Relaxed structures: amorphous Si74H26 at 2.272 g/cm³

A learned potential made each cell by melting and quenching, and DFT then relaxed it at 0 K.

A cell of the glass, at a fixed density (H32Si91), relaxed in r2SCAN+rVV10:
123
Lattice="12.3671 0 0 0 12.3671 0 0 0 12.3671" pbc="T T T"
Si 0.997 10.927 0.103
Si 9.36 1.768 0.237
Si 11.35 7.576 0.205
Si 9.814 10.918 0.396
Si 9.262 6.644 0.539
Si 5.692 8.313 0.572
Si 7.636 3.137 0.791
Si 11.534 3.718 0.867
Si 2.17 1.782 1.177
H 8.573 7.752 1.266
H 6.932 6.104 1.423
Si 6.158 0.059 1.461
Si 12.193 1.603 1.495
Si 2.044 6.509 1.622
H 5.253 7.323 1.593
Si 3.644 0.001 1.704
Si 8.663 0.062 1.704
Si 10.873 9.326 1.712
H 3.504 6.453 1.84
Si 6.414 10.069 1.913
Si 7.73 5.055 2.098
Si 4.714 3.871 2.227
Si 10.155 5.062 2.169
H 3.411 8.933 2.168
Si 0.565 10.149 2.294
Si 0.83 4.691 2.386
Si 6.403 2.226 2.514
Si 2.584 3.264 2.867
H 5.24 5.118 2.854
Si 0.883 7.923 2.993
Si 4.518 9.403 3.067
H 7.094 7.575 3.438
H 7.415 5.165 3.544
Si 11.729 6.173 3.513
Si 11.278 1.694 3.594
Si 7.548 8.99 3.624
Si 9.832 8.911 3.745
Si 3.555 11.303 3.827
Si 9.786 12.296 3.791
Si 9.933 3.569 4.041
H 4.752 8.311 4.046
H 5.479 1.31 4.122
H 10.082 7.495 4.214
Si 7.742 2.71 4.436
H 4.48 5.909 4.406
Si 0.453 11.135 4.435
Si 2.581 2.128 4.835
Si 4.4 0.69 4.982
H 4.907 3.553 5.034
Si 1.911 7.764 5.042
Si 0.568 1.02 5.059
Si 10.718 10.54 5.171
H 8.158 5.565 5.26
Si 3.418 6.046 5.432
Si 2.27 10.072 5.352
Si 8.635 0.882 5.527
Si 11.014 5.135 5.489
Si 6.17 3.719 5.823
H 11.475 9.158 5.886
Si 7.135 9.429 5.855
Si 2.453 4 6.176
H 6.212 5.166 6.158
H 5.701 9.188 6.185
Si 8.976 5.726 6.495
Si 7.412 11.626 6.601
Si 0.229 4.088 6.835
Si 5.416 0.318 6.989
Si 0.689 7.394 7.011
Si 8.746 8.011 6.977
Si 12.19 1.839 7.096
Si 9.864 1.823 7.305
H 5.426 7.7 7.327
Si 10.998 8.498 7.285
Si 4.185 6.909 7.434
Si 2.565 10.371 7.616
Si 5.694 2.47 7.711
Si 10.858 10.845 7.675
Si 8.882 3.867 8.045
H 7.934 11.5 8.005
Si 3.591 3.327 8.117
Si 2.452 8.169 8.287
H 6.892 6.587 8.386
H 8.524 8.257 8.43
Si 0.541 5.585 8.549
Si 4.505 11.219 8.48
H 5.528 10.135 8.552
Si 0.646 11.176 8.597
Si 9.817 0.262 9.039
Si 0.872 1.038 9.023
Si 4.288 5.282 9.04
Si 10.956 6.769 9.035
Si 7.225 2.85 9.408
H 5.692 5 9.44
H 6.965 8.677 9.643
Si 6.765 7.217 9.718
Si 2.897 1.869 9.759
Si 9.81 4.958 9.848
H 8.344 10.411 9.805
H 3.522 5.744 10.226
H 5.364 7.076 10.2
H 4.891 9.431 10.345
Si 4.208 0.074 10.412
Si 11.434 1.303 10.407
Si 10.937 8.536 10.526
Si 0.489 9.806 10.507
Si 8.211 1.061 10.569
Si 2.136 8.18 10.566
Si 1.029 4.684 10.695
Si 11.35 3.604 10.935
Si 9.013 9.744 10.942
Si 8.055 5.827 11.072
Si 6.58 4.04 11.324
H 6.523 10.906 11.292
Si 6.308 0.017 11.458
Si 4.043 9.12 11.525
Si 2.593 3.157 11.637
H 8.052 8.852 11.624
Si 1.061 6.642 11.933
H 6.68 7.576 12.105
Si 3.24 11.204 12.135
H 4.208 5.83 12.227
Si 11.582 0.02 12.338
Si 4.494 4.369 12.308

A cell of the glass, at a fixed density (H32Si91), relaxed in r2SCAN+rVV10:
123
Lattice="12.3671 0 0 0 12.3671 0 0 0 12.3671" pbc="T T T"
Si 7.746 3.199 0.276
Si 0.846 9.75 0.325
Si 8.58 0.92 0.394
Si 12.264 3.35 0.551
Si 10.973 5.366 0.61
Si 10.736 12.365 0.551
Si 3.501 4.691 0.706
Si 11.014 9.917 0.93
Si 2.509 6.766 1.047
Si 5.267 10.217 1.149
Si 2.181 0.609 1.329
Si 2.048 2.969 1.326
Si 8.825 4.952 1.397
Si 5.843 6.468 1.353
H 5.087 1.741 1.497
Si 7.983 7.138 1.601
Si 11.021 7.524 1.687
Si 4.312 8.13 1.674
Si 11.31 1.788 1.914
Si 6.117 2.748 1.931
H 6.589 10.096 1.852
Si 3.941 11.777 2.253
Si 4.99 4.658 2.52
Si 0.768 7.132 2.495
Si 8.277 0.191 2.55
Si 1.007 9.425 2.598
Si 0.457 0.455 2.933
Si 9.542 2.011 3.34
Si 11.649 10.853 3.423
Si 8.212 8.545 3.495
Si 9.28 10.65 3.471
Si 8.662 4.17 3.57
Si 2.823 10.312 3.63
Si 6.724 1.363 3.671
Si 1.801 3.277 3.665
H 11.561 4.822 3.83
H 0.462 3.911 3.852
Si 10.265 7.58 3.918
Si 4.281 8.542 3.941
H 3.811 1.864 4.011
Si 4.644 0.632 4.054
H 6.317 10.77 4.221
Si 3.577 4.604 4.376
Si 10.361 5.357 4.531
Si 0.988 6.805 4.72
Si 6.309 9.356 4.73
Si 1.323 1.311 4.91
H 8.967 10.721 4.944
H 7.276 1.795 4.981
H 5.852 3.767 5.027
Si 3.217 6.803 5.001
H 4.497 0 5.394
Si 7.167 4.369 5.36
H 0.652 5.519 5.396
Si 11.866 8.398 5.408
Si 2.083 11.496 5.429
Si 9.805 1.454 5.52
Si 12.296 10.652 5.648
H 9.368 0.042 5.705
Si 11.908 1.722 6.36
H 4.481 2.251 6.37
Si 3.944 3.636 6.45
Si 8.224 2.718 6.62
H 8.028 7.106 6.62
Si 10.664 5.342 6.827
H 5.982 0.445 7.031
Si 6.953 6.126 6.962
Si 5.605 9.613 6.97
Si 3.457 10.637 7.039
H 4.95 4.482 7.157
Si 3.028 7.107 7.244
H 9.5 8.275 7.167
Si 10.839 7.643 7.275
H 8.863 10.414 7.396
Si 11.585 12.039 7.374
Si 12.225 3.738 7.452
Si 6.736 1.464 7.811
Si 5.22 7.436 7.798
H 6.506 10.482 7.781
Si 2.081 3.632 7.902
Si 2.084 9.038 8.025
Si 9.264 4.012 8.148
H 4.129 1.067 8.34
Si 9.596 11.337 8.304
H 0.242 11.701 8.41
H 1.866 0.366 8.466
Si 3.269 12.259 8.601
Si 12.249 8.662 8.805
H 4.296 3.474 8.942
Si 2.187 5.708 8.855
Si 7.732 5.38 9.061
H 9.492 7.974 9.229
Si 8.201 0.529 9.32
Si 5.452 2.633 9.348
H 7.483 9.198 9.31
Si 11.069 3.606 9.451
H 9.13 1.645 9.7
H 3.304 5.633 9.847
Si 10.954 10.335 9.885
Si 1.934 2.681 10.032
Si 0.457 6.787 10.046
Si 9.136 6.834 10.106
Si 4.985 7.41 10.11
Si 3.127 8.821 10.128
H 2.767 1.489 10.326
Si 6.663 8.889 10.522
Si 3.525 11.07 10.566
Si 6.686 4.111 10.681
Si 10.974 5.591 10.667
Si 12.163 2.2 10.82
H 2.496 3.742 10.928
Si 11.98 12.244 10.952
Si 6.992 0.255 11.286
Si 5.087 1.598 11.32
Si 5.683 10.766 11.348
Si 5.171 5.595 11.633
Si 1.646 7.882 11.63
Si 9.532 9.798 11.605
H 8.61 10.974 11.632
H 3.99 0.69 11.752
Si 8.248 7.976 11.866
Si 1.682 11.701 11.852
H 4.801 2.84 12.085

A cell of the glass, at a fixed density (H32Si91), relaxed in r2SCAN+rVV10:
123
Lattice="12.3671 0 0 0 12.3671 0 0 0 12.3671" pbc="T T T"
Si 9.671 11.428 0.338
Si 8.837 1.217 0.436
Si 7.433 6.931 0.437
Si 11.055 8.246 0.365
Si 7.778 10.09 0.407
Si 7.859 4.695 0.506
Si 4.162 9.055 0.518
Si 5.057 1.263 0.588
Si 10.759 2.493 0.669
Si 10.187 4.73 0.729
Si 5.089 6.865 0.705
Si 2.012 9.918 0.796
Si 3.832 3.222 0.938
H 0.787 12.303 1.312
H 2.444 2.879 1.372
Si 8.988 8.346 1.364
Si 0.451 8.58 1.809
Si 5.863 10.021 1.803
H 2.949 0.487 2.121
Si 4.752 4.952 2.173
Si 1.657 6.693 2.192
Si 1.908 11.803 2.164
Si 10.857 11.654 2.34
Si 5.728 12.276 2.284
Si 7.795 0.913 2.539
Si 11.627 1.5 2.573
H 0.731 1.737 2.553
Si 6.982 4.56 2.58
H 3.004 7.057 2.686
Si 10.637 5.129 2.964
Si 8.605 9.537 3.375
Si 11.968 9.909 3.427
H 10.164 3.809 3.483
Si 0.517 5.354 3.639
Si 6.542 8.67 3.604
H 3.659 9.277 3.602
Si 8.998 11.757 3.759
Si 7.388 2.746 3.886
Si 7.169 6.456 3.935
H 1.963 2.458 4.024
H 3.266 0.123 4.29
Si 4.734 0.333 4.263
Si 4.193 4.423 4.391
Si 1.12 11.359 4.37
Si 9.483 6.48 4.472
Si 10.399 8.693 4.593
Si 11.15 2.131 4.749
Si 1.966 3.804 4.657
H 2.95 7.408 4.886
Si 5.338 2.464 4.961
H 12 3.329 5.025
Si 3.553 8.765 5.01
Si 9.107 2.943 5.411
Si 5.67 5.714 5.669
Si 0.26 6.307 5.739
Si 5.746 8.965 5.713
Si 10.214 10.911 5.652
Si 0.12 0.563 5.799
Si 5.648 11.266 5.822
H 1.304 1.436 6.108
H 1.683 3.662 6.113
Si 2.288 10.36 6.109
Si 7.853 11.872 6.111
H 3.301 0.871 6.424
Si 9.412 5.042 6.357
H 12.071 5.094 6.379
Si 11.435 8.159 6.579
Si 8.153 1.611 6.981
Si 2.103 6.595 7.038
Si 3.783 11.96 7.062
Si 5.954 2.29 7.194
H 2.249 8.058 7.21
Si 7.342 5.512 7.269
Si 7.166 7.879 7.294
Si 4.246 5.991 7.475
Si 0.549 9.719 7.515
Si 9.382 8.48 7.646
Si 9.064 10.746 7.691
H 11.955 3.629 7.786
H 4.174 4.569 7.947
H 4.486 10.129 7.912
Si 12.303 11.939 7.902
H 5.942 3.553 7.981
Si 10.767 4.449 8.177
H 1.149 0.086 8.622
Si 5.005 0.757 8.632
Si 8.933 1.179 9.083
Si 1.292 5.916 9.055
Si 3.779 9.513 9.085
H 2.193 2.023 9.157
H 1.529 4.449 9.205
Si 10.436 11.805 9.231
Si 4.5 7.342 9.398
Si 7.675 4.973 9.528
Si 11.433 6.246 9.543
Si 6.632 8.27 9.535
Si 9.369 3.381 9.635
Si 1.549 9.227 9.575
Si 6.952 0.113 9.777
Si 10.085 8.141 9.803
Si 3.459 1.84 9.926
H 11.905 1.283 10.286
H 3.588 4.975 10.481
Si 8.2 7.006 10.6
Si 2.414 7.23 10.556
Si 6.834 10.332 10.641
H 0.066 3.587 10.653
H 0.925 12.017 10.872
H 9.945 3.55 11.002
Si 4.553 10.455 11.035
Si 4.157 3.743 11.078
Si 6.496 3.807 11.118
Si 10.849 10.099 11.119
Si 0.775 10.588 11.241
Si 12.316 2.267 11.322
Si 3.593 0.191 11.543
Si 6.901 1.578 11.563
H 4.801 6.13 11.804
H 1.283 1.915 11.865
Si 11.549 6.13 11.866
H 1.879 4.588 12.134
H 2.356 0.091 12.341
Si 1.475 6 12.358

A cell of the glass, at a fixed density (H32Si91), relaxed in r2SCAN+rVV10:
123
Lattice="12.3671 0 0 0 12.3671 0 0 0 12.3671" pbc="T T T"
Si 4.189 2.061 0.12
H 11.546 4.174 0.137
Si 5.554 8.08 0.108
Si 1.844 11.941 0.054
Si 4.538 4.325 0.183
Si 1.879 1.878 0.359
Si 8.573 11.252 0.624
H 7.501 3.778 0.725
Si 5.183 0.074 0.989
H 9.718 5.148 0.971
Si 8.597 1.155 1.241
Si 10.724 10.943 1.375
Si 8.755 6.083 1.594
Si 1.119 6.191 1.603
Si 3.398 5.678 1.651
Si 1.028 8.486 1.654
Si 6.865 10.149 1.77
Si 3.235 11.504 1.866
H 10.763 3.621 2.018
Si 4.668 7.566 2.159
H 11.798 1.357 2.345
Si 3.092 9.265 2.444
Si 10.507 0.604 2.452
Si 1.787 2.454 2.674
Si 11.469 9.205 2.689
Si 7.039 1.701 2.841
Si 9.782 7.64 2.963
Si 7.359 5.139 3.244
Si 6.107 11.921 3.155
Si 5.699 3.501 3.29
Si 3.432 4.047 3.27
Si 7.857 8.772 3.329
Si 10.939 3.929 3.463
Si 2.615 0.525 3.626
Si 0.277 5.568 3.694
H 8.101 2.255 3.763
Si 6.278 7.128 3.77
Si 0.093 2.495 4.326
Si 8.045 10.85 4.26
Si 10.017 12.051 4.493
Si 11.709 10.514 4.555
Si 9.057 4.448 4.701
Si 3.013 9.654 4.72
H 12.146 1.123 4.817
Si 2.268 5.254 4.894
Si 1.438 11.342 4.936
Si 9.723 6.596 5.04
Si 4.807 11.246 5.032
H 7.69 0.773 5.094
Si 4.066 1.065 5.366
Si 5.632 2.845 5.528
H 0.628 3.227 5.507
Si 11.95 6.83 5.515
Si 2.959 7.461 5.56
H 9.911 0.523 5.706
Si 5.165 6.845 5.738
Si 6.71 10.576 6.127
Si 11.711 9.001 6.226
Si 7.427 1.621 6.282
H 1.437 11.739 6.372
H 10.517 2.452 6.578
Si 9.156 3.076 6.609
H 9.063 10.387 6.575
H 1.229 1.491 6.765
Si 5.003 4.726 6.812
Si 8.539 7.374 6.81
Si 6.504 8.391 6.778
Si 2.623 1.972 6.895
Si 2.671 4.279 6.952
H 11.121 12.148 7.096
H 10.436 4.98 7.402
Si 9.669 9.275 7.366
Si 11.724 5.725 7.521
Si 7.312 12.195 7.686
Si 3.195 7.541 7.858
H 4.767 11.588 8.055
H 8.731 12.032 8.11
Si 0.181 9.524 8.244
H 0.173 2.821 8.258
Si 11.874 11.71 8.297
H 0.788 0.095 8.361
Si 0.809 4.167 8.403
Si 2.429 9.594 8.545
Si 8.299 6.038 8.689
Si 8.873 3.819 8.811
Si 6.009 5.277 8.823
Si 3.507 11.589 8.829
H 6.437 12.328 8.85
Si 11.795 7.485 9.038
Si 6.436 9.03 8.987
Si 3.104 1.461 9.075
H 5.596 10.24 9.059
Si 4.993 7.277 9.349
Si 1.613 6.878 9.382
H 10.169 3.49 9.482
Si 8.689 9.429 9.522
H 1.924 1.712 9.949
Si 6.794 3.441 9.957
H 7.802 0.051 10.298
Si 5.056 1.845 10.307
Si 10.957 12.226 10.294
H 5.72 0.511 10.415
H 11.288 1.297 10.394
Si 3.789 4.78 10.42
Si 1.502 4.829 10.484
Si 8.933 7.361 10.553
H 9.096 1.888 10.689
Si 8.812 11.422 10.718
Si 2.29 8.664 10.835
H 6.463 10.701 10.978
Si 3.403 10.785 11.018
Si 11.146 7.179 11.231
Si 3.855 7.007 11.325
H 0.977 2.642 11.82
H 9.383 3.896 11.927
Si 0.246 8.895 11.877
Si 12.126 11.117 11.939
Si 9.573 2.433 11.973
Si 6.773 4.537 12.041
Si 12.319 5.371 12.124
Si 5.494 10.419 12.061
H 11.02 2.186 12.192
Si 7.442 6.778 12.197

A cell of the glass, at a fixed density (H32Si91), relaxed in r2SCAN+rVV10:
123
Lattice="12.3671 0 0 0 12.3671 0 0 0 12.3671" pbc="T T T"
Si 11.092 3.972 0.233
Si 5.602 11.89 0.198
H 4.695 7.014 0.385
Si 1.267 7.782 0.507
Si 8.678 9.713 0.526
Si 6.092 7.378 0.756
Si 9.24 0.744 0.869
H 3.023 10.472 0.909
Si 0.471 0.732 1.029
Si 11.369 7.288 0.979
Si 7.867 2.521 1.06
Si 7.378 5.534 1.274
Si 2.163 3.977 1.604
Si 1.997 9.666 1.637
Si 12.351 10.881 1.563
H 5.371 11.671 1.645
Si 4.203 2.72 1.703
Si 11.893 5.263 1.982
H 9.731 12.359 2.056
Si 6.275 3.707 2.179
H 5.193 9.8 2.366
H 4.599 5.636 2.507
Si 0.724 2.356 2.64
Si 6.098 8.67 2.682
Si 8.316 9.437 2.746
Si 10.003 7.867 2.77
H 10.063 1.824 2.92
Si 8.718 6.012 3.103
H 2.039 11.974 3.135
H 8.078 1.87 3.185
Si 1.724 5.412 3.36
H 5.452 11.359 3.382
Si 10.529 4.778 3.721
Si 11.496 10.799 3.728
Si 4.085 1.702 3.839
Si 11.032 2.558 3.76
Si 3.993 5.69 3.884
Si 2.448 9.577 3.888
Si 9.151 11.207 3.929
Si 7.883 0.762 4.129
Si 11.656 8.514 4.229
H 3.863 9.893 4.217
Si 1.449 7.545 4.266
Si 5.674 0.054 4.392
Si 1.202 11.645 4.37
Si 1.871 1.604 4.49
Si 6.77 3.97 4.453
H 1.224 4.59 4.512
Si 5.381 7.485 4.556
Si 7.258 6.167 4.848
Si 4.592 3.691 4.949
H 11.175 5.421 4.9
H 7.878 3.164 5.029
Si 10.865 2.027 6.021
Si 8.47 10.973 6.13
H 9.953 5.814 6.236
Si 6.102 11.01 6.223
H 11.777 0.879 6.308
Si 8.737 0.965 6.262
H 3.495 11.431 6.266
Si 1.973 6.675 6.405
Si 5.049 8.918 6.351
Si 1.612 2.706 6.528
Si 11.429 8.383 6.485
Si 2.048 11.636 6.553
Si 8.55 5.921 6.701
Si 3.764 3.497 7.043
Si 12.052 3.87 7.119
Si 2.876 8.625 7.196
Si 0.865 9.754 7.178
Si 12.224 6.305 7.282
Si 9.557 9.382 7.355
H 5.886 11.564 7.584
H 4.596 0.69 7.698
Si 7.433 2.078 7.756
Si 1.414 0.925 8.032
Si 3.201 5.493 7.976
Si 5.131 1.995 8.135
Si 8.34 4.123 8.104
Si 8.342 7.612 8.179
Si 6.102 8.138 8.28
H 3.849 10.731 8.285
H 9.784 3.884 8.44
H 3.21 8.57 8.637
H 0.711 9.898 8.649
H 12.281 6.497 8.764
H 2.116 5.179 8.963
Si 12.016 12.181 9.145
Si 10.329 10.516 9.156
Si 12.321 3.35 9.392
Si 4.616 6.693 9.371
Si 3.475 11.276 9.616
H 4.168 0.217 9.725
Si 8.477 1.31 9.675
Si 2.008 2.236 9.913
H 1.967 8.22 9.868
Si 6.555 9.738 9.887
Si 8.268 11.362 9.906
Si 10.833 1.622 9.978
Si 4.44 2.694 10.242
Si 7.591 4.706 10.204
Si 8.663 6.762 10.316
H 3.782 7.49 10.305
Si 11.327 8.924 10.491
Si 1.379 11.294 10.515
Si 5.338 4.841 10.563
Si 12.29 5.057 10.934
Si 1.19 8.984 10.869
Si 10.784 6.798 11.141
Si 7.167 2.496 11.221
Si 4.736 10.236 11.206
H 3.054 5.54 11.317
Si 7.469 8.322 11.511
H 10.684 11.584 11.638
Si 2.077 0.771 11.773
H 4.216 9.006 11.851
H 5.216 4.972 12.043
Si 7.861 11.684 12.147
Si 4.316 1.387 12.167
Si 1.855 5.546 12.204
Si 11.075 1.686 12.268
Si 8.806 4.308 12.285
Si 10.839 10.247 12.313

A cell of the glass, at a fixed density (H32Si91), relaxed in r2SCAN+rVV10:
123
Lattice="12.3671 0 0 0 12.3671 0 0 0 12.3671" pbc="T T T"
Si 3.615 5.73 0.013
H 6.732 8.567 0.214
Si 6.748 10.081 0.237
H 8.137 10.592 0.2
Si 1.591 6.9 0.295
H 8.253 0.626 0.381
Si 8.278 5.034 0.466
Si 11.105 2.055 0.595
H 10.066 11.159 0.838
H 2.832 9.542 0.874
Si 10.875 9.909 0.975
Si 1.735 11.874 1.122
Si 10.241 6.006 1.275
Si 3.906 0.169 1.4
H 5.499 7.714 1.518
Si 5.016 6.323 1.743
H 8.055 8.3 1.657
Si 2.025 3.218 1.804
Si 9.526 8.167 1.776
Si 5.926 2.626 1.859
Si 0.618 1.378 1.959
Si 5.672 11.151 1.981
Si 6.703 4.777 2.126
H 8.4 0.404 2.512
Si 1.616 7.043 2.639
Si 6.938 0.644 2.686
Si 3.81 2.118 2.732
Si 10.53 2.712 2.744
Si 1.058 4.869 3.088
Si 11.154 4.895 3.073
Si 11.763 10.061 3.136
H 5.488 10.225 3.144
Si 1.587 10.777 3.122
H 6.93 7.824 3.467
Si 3.677 6.548 3.567
H 8.328 10.447 3.639
Si 1.799 0.566 4.041
Si 10.08 8.215 4.036
Si 11.887 1.342 4.17
Si 8.841 2.867 4.223
H 3.617 5.197 4.197
Si 0.169 7.971 4.233
Si 7.307 4.605 4.291
H 8.308 1.532 4.58
Si 3.162 9.927 4.569
Si 10.927 11.676 4.64
H 8.023 5.784 4.832
Si 6.63 8.345 4.833
H 9.47 11.877 4.797
Si 6.436 0.126 4.888
Si 3.569 2.887 4.938
Si 10.783 6.254 4.896
Si 7.581 10.461 4.937
H 9.622 9.121 5.114
Si 4.371 8.028 5.153
Si 1.625 4.249 5.272
Si 4.308 11.783 5.352
Si 5.597 3.744 5.628
H 7.396 7.509 5.785
Si 1.276 9.366 5.813
Si 12.315 2.761 5.967
H 9.772 4.941 6.016
Si 2.871 1.011 6.084
Si 10.084 3.456 6.06
H 8.496 10.37 6.105
Si 6.609 1.846 6.471
Si 11.935 10.732 6.512
H 8.017 5.81 6.783
Si 1.575 5.944 6.954
Si 11.64 6.63 6.99
Si 3.743 6.946 7.118
H 1.65 8.666 7.078
H 9.139 11.823 7.109
H 4.85 9.349 7.15
Si 5.111 5.082 7.436
Si 4.598 10.801 7.395
Si 8.556 2.506 7.503
H 11.009 0.813 7.588
Si 11.035 8.878 7.592
H 7.399 8.951 7.568
H 9.555 8.879 7.77
Si 9.603 0.54 8.007
Si 0.773 1.87 7.981
Si 7.22 5.81 8.049
Si 0.629 11.874 8.23
Si 3.154 1.907 8.287
H 7.594 11.113 8.335
Si 5.551 1.371 8.425
Si 10.616 5.113 8.603
Si 7.074 8.044 8.7
Si 2.753 11.015 8.764
Si 6.26 11.573 8.793
Si 3.753 4.035 9.004
Si 1.644 4.952 9.038
Si 8.482 4.182 9.097
Si 4.724 7.848 9.126
Si 12.157 3.534 9.318
H 1.097 8.101 9.291
H 6.106 2.409 9.362
Si 12.068 8.521 9.628
H 1.577 6.081 10.026
Si 3.045 0.516 10.101
Si 10.745 6.759 10.213
Si 9.72 12.207 10.188
Si 3.62 9.51 10.291
Si 11.993 11.843 10.335
Si 8.653 7.858 10.422
H 8.997 10.924 10.382
Si 5.151 6.244 10.721
Si 5.504 10.825 10.85
H 8.968 9.11 11.175
Si 8.045 3.319 11.253
Si 3.97 3.73 11.281
Si 1.222 0.625 11.514
Si 12.356 9.884 11.503
Si 4.796 0.524 11.611
Si 12.15 3.674 11.624
Si 7.147 6.672 11.677
Si 9.186 1.356 11.845
Si 5.885 2.554 11.904
Si 1.915 2.836 11.934
Si 2.131 9.059 12.01
Si 11.891 5.946 12.054
